Relaxed structures from a DFT study of SiCl(CH3)3 adsorbed on W(110)

They can include metastable forms and reference structures, such as a clean host or a free molecule. Learned potentials proposed many of the starting structures, and made any amorphous part.

A slab (C3ClH9SiW64), relaxed in rev-vdW-DF2 with the first 32 atoms held:
78
Lattice="10.9878 0 0 -3.6626 10.3594 0 0 0 27.5" pbc="T T F"
W 0 0 6
W 2.747 0 6
W 5.494 0 6
W 8.241 0 6
W -0.916 2.59 6
W 1.831 2.59 6
W 4.578 2.59 6
W 7.325 2.59 6
W -1.831 5.18 6
W 0.916 5.18 6
W 3.663 5.18 6
W 6.41 5.18 6
W -2.747 7.769 6
W 0 7.769 6
W 2.747 7.769 6
W 5.494 7.769 6
W 0.916 1.295 8.243
W 3.663 1.295 8.243
W 6.41 1.295 8.243
W 9.156 1.295 8.243
W 0 3.885 8.243
W 2.747 3.885 8.243
W 5.494 3.885 8.243
W 8.241 3.885 8.243
W -0.916 6.475 8.243
W 1.831 6.475 8.243
W 4.578 6.475 8.243
W 7.325 6.475 8.243
W -1.831 9.064 8.243
W 0.916 9.064 8.243
W 3.663 9.064 8.243
W 6.41 9.064 8.243
W 2.746 0.001 10.488
W 8.241 0 10.491
W -0.914 2.588 10.487
W 1.833 2.591 10.485
W 4.578 2.59 10.491
W 7.326 2.591 10.49
W -1.831 5.181 10.489
W 0.907 5.186 10.494
W 3.662 5.179 10.485
W 6.407 5.18 10.486
W -2.737 7.763 10.493
W -0.002 7.767 10.492
W 2.748 7.769 10.487
W 5.494 7.771 10.484
W -3.662 10.358 10.486
W 1.83 10.358 10.492
W 0 3.869 12.64
W 8.233 3.872 12.649
W 1.847 6.483 12.643
W 7.311 6.467 12.642
W -1.831 9.083 12.644
W 0.927 9.08 12.648
W 0.915 1.296 12.658
W 3.664 1.302 12.661
W 6.41 1.296 12.666
W 9.156 1.289 12.658
W 2.745 3.887 12.658
W 5.489 3.883 12.659
W -0.919 6.473 12.738
W 4.578 6.475 12.655
W 3.669 9.067 12.66
W 6.411 9.063 12.656
Cl -0.689 6.656 15.38
H 8.346 3.667 15.479
H 6.818 6.346 15.475
H -1.124 3.487 16.396
C 8.851 3.916 16.429
C 7.239 6.584 16.468
H 7.317 7.678 16.551
Si 8.878 5.75 16.743
H 8.288 3.417 17.236
H 6.515 6.227 17.219
C -1.355 6.176 18.398
H -0.354 5.734 18.503
H -1.27 7.264 18.528
H -1.99 5.783 19.208

A slab (C3ClH9SiW64), relaxed in rev-vdW-DF2 with the first 32 atoms held:
78
Lattice="10.9878 0 0 -3.6626 10.3594 0 0 0 27.5" pbc="T T F"
W 0 0 6
W 2.747 0 6
W 5.494 0 6
W 8.241 0 6
W -0.916 2.59 6
W 1.831 2.59 6
W 4.578 2.59 6
W 7.325 2.59 6
W -1.831 5.18 6
W 0.916 5.18 6
W 3.663 5.18 6
W 6.41 5.18 6
W -2.747 7.769 6
W 0 7.769 6
W 2.747 7.769 6
W 5.494 7.769 6
W 0.916 1.295 8.243
W 3.663 1.295 8.243
W 6.41 1.295 8.243
W 9.156 1.295 8.243
W 0 3.885 8.243
W 2.747 3.885 8.243
W 5.494 3.885 8.243
W 8.241 3.885 8.243
W -0.916 6.475 8.243
W 1.831 6.475 8.243
W 4.578 6.475 8.243
W 7.325 6.475 8.243
W -1.831 9.064 8.243
W 0.916 9.064 8.243
W 3.663 9.064 8.243
W 6.41 9.064 8.243
W 2.748 0.001 10.489
W 5.485 0.007 10.493
W 8.24 0 10.485
W 10.986 0.001 10.487
W -0.915 2.591 10.485
W 1.841 2.583 10.494
W 4.577 2.588 10.492
W 7.327 2.59 10.488
W -1.831 5.18 10.491
W 0.916 5.179 10.485
W 3.662 5.181 10.488
W 6.409 5.178 10.492
W -2.746 7.771 10.49
W 0.001 7.768 10.486
W 2.748 7.77 10.484
W 5.494 7.769 10.491
W 0.9 1.291 12.64
W 6.426 1.302 12.644
W 2.749 3.903 12.642
W 5.505 3.9 12.648
W 0.915 9.05 12.64
W 3.664 1.29 12.739
W 9.157 1.295 12.658
W 0.003 3.884 12.657
W 8.247 3.888 12.66
W -0.915 6.469 12.658
W 1.831 6.476 12.656
W 4.579 6.482 12.66
W 7.326 6.475 12.665
W -1.84 9.053 12.651
W 3.661 9.066 12.656
W 6.403 9.062 12.657
Cl 3.709 1.574 15.381
H -1.759 8.83 15.404
H 1.311 8.71 15.522
H -2.656 10.143 16.219
C -1.831 9.425 16.332
C 1.266 9.158 16.53
H 2.205 9.705 16.698
Si -0.218 10.26 16.733
H -2.091 8.723 17.143
H 1.21 8.327 17.253
C 3.406 0.766 18.387
H 2.559 1.464 18.45
H 4.333 1.329 18.565
H 3.297 0.022 19.193

A slab (C3ClH9SiW64), relaxed in rev-vdW-DF2 with the first 32 atoms held:
78
Lattice="10.9878 0 0 -3.6626 10.3594 0 0 0 27.5" pbc="T T F"
W 0 0 6
W 2.747 0 6
W 5.494 0 6
W 8.241 0 6
W -0.916 2.59 6
W 1.831 2.59 6
W 4.578 2.59 6
W 7.325 2.59 6
W -1.831 5.18 6
W 0.916 5.18 6
W 3.663 5.18 6
W 6.41 5.18 6
W -2.747 7.769 6
W 0 7.769 6
W 2.747 7.769 6
W 5.494 7.769 6
W 0.916 1.295 8.243
W 3.663 1.295 8.243
W 6.41 1.295 8.243
W 9.156 1.295 8.243
W 0 3.885 8.243
W 2.747 3.885 8.243
W 5.494 3.885 8.243
W 8.241 3.885 8.243
W -0.916 6.475 8.243
W 1.831 6.475 8.243
W 4.578 6.475 8.243
W 7.325 6.475 8.243
W -1.831 9.064 8.243
W 0.916 9.064 8.243
W 3.663 9.064 8.243
W 6.41 9.064 8.243
W 0.001 0 10.487
W 2.747 0.001 10.484
W 1.831 2.59 10.491
W 4.579 2.589 10.486
W 7.324 2.591 10.488
W 10.071 2.588 10.492
W -1.831 5.18 10.491
W 0.916 5.181 10.49
W 3.664 5.178 10.487
W 6.411 5.181 10.485
W -2.748 7.769 10.485
W -0.002 7.77 10.486
W 2.747 7.771 10.489
W 5.485 7.776 10.494
W 1.841 10.353 10.493
W 4.577 10.357 10.492
W 6.41 1.313 12.644
W 9.167 1.31 12.648
W 1.823 6.462 12.649
W 4.579 6.459 12.64
W 0.902 9.057 12.641
W 6.426 9.073 12.643
W 0.922 1.298 12.66
W 3.664 1.294 12.655
W 0.001 3.886 12.666
W 2.747 3.879 12.658
W 5.494 3.885 12.658
W 8.242 3.891 12.66
W -0.921 6.473 12.659
W 7.323 6.477 12.658
W -1.831 9.065 12.655
W 3.658 9.063 12.739
Cl 3.902 9.229 15.382
H 1.84 6.342 15.454
H 0.406 9.068 15.495
H 3.327 6.073 16.398
C 2.337 6.553 16.416
C 0.846 9.288 16.483
H 4.639 0.018 16.563
Si 2.448 8.38 16.746
H 1.73 6.074 17.203
H 0.114 8.966 17.243
C 3.226 8.761 18.4
H 4.209 8.278 18.499
H 3.357 9.844 18.538
H 2.579 8.389 19.21

A slab (C3ClH9SiW64), relaxed in rev-vdW-DF2 with the first 32 atoms held:
78
Lattice="10.9878 0 0 -3.6626 10.3594 0 0 0 27.5" pbc="T T F"
W 0 0 6
W 2.747 0 6
W 5.494 0 6
W 8.241 0 6
W -0.916 2.59 6
W 1.831 2.59 6
W 4.578 2.59 6
W 7.325 2.59 6
W -1.831 5.18 6
W 0.916 5.18 6
W 3.663 5.18 6
W 6.41 5.18 6
W -2.747 7.769 6
W 0 7.769 6
W 2.747 7.769 6
W 5.494 7.769 6
W 0.916 1.295 8.243
W 3.663 1.295 8.243
W 6.41 1.295 8.243
W 9.156 1.295 8.243
W 0 3.885 8.243
W 2.747 3.885 8.243
W 5.494 3.885 8.243
W 8.241 3.885 8.243
W -0.916 6.475 8.243
W 1.831 6.475 8.243
W 4.578 6.475 8.243
W 7.325 6.475 8.243
W -1.831 9.064 8.243
W 0.916 9.064 8.243
W 3.663 9.064 8.243
W 6.41 9.064 8.243
W 2.749 -0.001 10.487
W 5.495 0 10.486
W 10.987 -0.001 10.489
W -0.917 2.592 10.486
W 1.831 2.589 10.49
W 4.578 2.59 10.491
W 7.324 2.59 10.484
W -1.831 5.181 10.485
W 0.915 5.18 10.491
W 3.663 5.181 10.492
W 6.41 5.179 10.487
W -0.001 7.768 10.485
W 2.746 7.77 10.488
W 5.495 7.772 10.492
W 8.231 7.776 10.494
W 4.587 10.353 10.493
W 0.925 1.307 12.649
W 9.159 1.31 12.642
W 4.567 6.46 12.648
W 7.322 6.457 12.643
W -1.816 9.07 12.64
W 3.645 9.058 12.644
W 3.668 1.297 12.658
W 6.41 1.294 12.655
W -0.001 3.89 12.659
W 2.746 3.884 12.666
W 5.493 3.878 12.66
W 8.24 3.885 12.655
W -0.919 6.476 12.657
W 1.825 6.472 12.66
W 0.915 9.064 12.658
W 6.409 9.069 12.738
Cl 6.334 8.789 15.381
H 1.143 1.278 15.5
H 9.11 1.835 15.459
C 8.992 1.337 16.438
C 1.062 0.734 16.458
H 7.99 0.883 16.471
H -1.85 10.29 16.455
Si 10.331 0.083 16.742
H 9.045 2.123 17.209
H 1.318 1.448 17.259
C 6.489 9.595 18.397
H 7.24 8.802 18.523
H 5.491 9.147 18.507
H 6.627 10.328 19.207

A slab (C3ClH9SiW64), relaxed in rev-vdW-DF2 with the first 32 atoms held:
78
Lattice="10.9878 0 0 -3.6626 10.3594 0 0 0 27.5" pbc="T T F"
W 0 0 6
W 2.747 0 6
W 5.494 0 6
W 8.241 0 6
W -0.916 2.59 6
W 1.831 2.59 6
W 4.578 2.59 6
W 7.325 2.59 6
W -1.831 5.18 6
W 0.916 5.18 6
W 3.663 5.18 6
W 6.41 5.18 6
W -2.747 7.769 6
W 0 7.769 6
W 2.747 7.769 6
W 5.494 7.769 6
W 0.916 1.295 8.243
W 3.663 1.295 8.243
W 6.41 1.295 8.243
W 9.156 1.295 8.243
W 0 3.885 8.243
W 2.747 3.885 8.243
W 5.494 3.885 8.243
W 8.241 3.885 8.243
W -0.916 6.475 8.243
W 1.831 6.475 8.243
W 4.578 6.475 8.243
W 7.325 6.475 8.243
W -1.831 9.064 8.243
W 0.916 9.064 8.243
W 3.663 9.064 8.243
W 6.41 9.064 8.243
W 0.002 0.001 10.491
W 5.494 0.001 10.485
W 8.241 0 10.491
W 1.832 2.592 10.49
W 4.57 2.596 10.493
W 7.324 2.589 10.485
W 10.07 2.59 10.486
W -1.831 5.18 10.485
W 0.925 5.173 10.493
W 3.661 5.178 10.49
W 6.411 5.179 10.488
W -2.747 7.77 10.491
W -0.001 7.769 10.485
W 2.746 7.771 10.486
W 5.493 7.768 10.491
W -0.915 10.358 10.488
W 0.907 1.281 12.648
W 3.661 1.274 12.64
W -0.01 3.878 12.647
W 5.513 3.893 12.641
W 1.835 6.487 12.646
W 4.588 6.487 12.647
W 6.408 1.296 12.656
W 9.152 1.295 12.658
W 2.738 3.891 12.733
W 8.243 3.886 12.656
W -0.916 6.476 12.654
W 7.33 6.478 12.662
W -1.833 9.059 12.662
W 0.916 9.062 12.656
W 3.661 9.069 12.658
W 6.409 9.065 12.667
Cl 3.074 3.644 15.377
H -0.356 4.313 15.48
H 1.507 6.775 15.478
H -0.004 2.904 16.518
C 0.032 4.001 16.465
C 1.918 6.482 16.461
H 2.967 6.81 16.504
Si 1.748 4.654 16.759
H -0.654 4.41 17.227
H 1.347 7.035 17.226
C 2.449 4.127 18.408
H 2.412 3.035 18.524
H 3.493 4.453 18.519
H 1.861 4.579 19.223
